Relaxed structures: Ta2Pd

In Ta2Pd, every Pd atom was replaced by Ni, Cu or Au. Each began in the structure of Ta2Pd, and the atoms and the lattice relaxed within its symmetry.

Ta2Pd (Fmmm), relaxed in LDA (VASP):
{"group": "Fmmm", "cell": {"a": 3.6, "b": 4.22, "c": 12.731}, "sites": [["Pd", "4a", 0, 0, 0], ["Ta", "8i", 0, 0, 0.3373]]}

Ta2Pd (Fmmm), relaxed in vdW-DF3-opt1 (Quantum ESPRESSO):
{"group": "Fmmm", "cell": {"a": 3.629, "b": 4.262, "c": 12.828}, "sites": [["Pd", "4a", 0, 0, 0], ["Ta", "8i", 0, 0, 0.3368]]}

Ta2Pd (Fmmm), relaxed in HSE06 (our DFT code):
{"group": "Fmmm", "cell": {"a": 3.664, "b": 4.276, "c": 12.815}, "sites": [["Pd", "4a", 0, 0, 0], ["Ta", "8i", 0, 0, 0.3366]]}

Ta2Ni (Fmmm), relaxed in LDA (VASP):
{"group": "Fmmm", "cell": {"a": 3.565, "b": 4.156, "c": 12.007}, "sites": [["Ni", "4a", 0, 0, 0], ["Ta", "8i", 0, 0, 0.3453]]}

Ta2Ni (Fmmm), relaxed in vdW-DF3-opt1 (Quantum ESPRESSO):
{"group": "Fmmm", "cell": {"a": 3.602, "b": 4.187, "c": 12.093}, "sites": [["Ni", "4a", 0, 0, 0], ["Ta", "8i", 0, 0, 0.345]]}

Ta2Cu (Fmmm), relaxed in LDA (VASP):
{"group": "Fmmm", "cell": {"a": 3.527, "b": 4.174, "c": 12.489}, "sites": [["Cu", "4a", 0, 0, 0], ["Ta", "8i", 0, 0, 0.341]]}

Ta2Cu (Fmmm), relaxed in vdW-DF3-opt1 (Quantum ESPRESSO):
{"group": "Fmmm", "cell": {"a": 3.56, "b": 4.209, "c": 12.561}, "sites": [["Cu", "4a", 0, 0, 0], ["Ta", "8i", 0, 0, 0.3407]]}

Ta2Cu (Fmmm), relaxed in HSE06 (our DFT code):
{"group": "Fmmm", "cell": {"a": 3.572, "b": 4.231, "c": 12.809}, "sites": [["Cu", "4a", 0, 0, 0], ["Ta", "8i", 0, 0, 0.3389]]}

Ta2Au (Fmmm), relaxed in LDA (VASP):
{"group": "Fmmm", "cell": {"a": 3.621, "b": 4.232, "c": 13.25}, "sites": [["Au", "4a", 0, 0, 0], ["Ta", "8i", 0, 0, 0.3337]]}

Ta2Au (Fmmm), relaxed in vdW-DF3-opt1 (Quantum ESPRESSO):
{"group": "Fmmm", "cell": {"a": 3.644, "b": 4.283, "c": 13.342}, "sites": [["Au", "4a", 0, 0, 0], ["Ta", "8i", 0, 0, 0.3332]]}

Ta2Au (Fmmm), held on the lattice of Ta2Pd, relaxed in r2SCAN (our DFT code):
{"group": "Fmmm", "cell": {"a": 3.642, "b": 4.29, "c": 12.856}, "sites": [["Au", "4a", 0, 0, 0], ["Ta", "8i", 0, 0, 0.3341]]}

Ta2Au (Fmmm), held on the lattice of Ta2Pd, relaxed in PBEsol (our DFT code):
{"group": "Fmmm", "cell": {"a": 3.634, "b": 4.248, "c": 12.776}, "sites": [["Au", "4a", 0, 0, 0], ["Ta", "8i", 0, 0, 0.3344]]}

Ta2Au (Fmmm), held on the lattice of Ta2Pd, relaxed in LDA (VASP):
{"group": "Fmmm", "cell": {"a": 3.601, "b": 4.219, "c": 12.73}, "sites": [["Au", "4a", 0, 0, 0], ["Ta", "8i", 0, 0, 0.3344]]}

Ta2Au (Fmmm), held on the lattice of Ta2Pd, relaxed in vdW-DF3-opt1 (Quantum ESPRESSO):
{"group": "Fmmm", "cell": {"a": 3.629, "b": 4.263, "c": 12.828}, "sites": [["Au", "4a", 0, 0, 0], ["Ta", "8i", 0, 0, 0.3341]]}

Ta2Au (Fmmm), held on the lattice of Ta2Pd, relaxed in HSE06 (our DFT code):
{"group": "Fmmm", "cell": {"a": 3.662, "b": 4.278, "c": 12.817}, "sites": [["Au", "4a", 0, 0, 0], ["Ta", "8i", 0, 0, 0.3339]]}
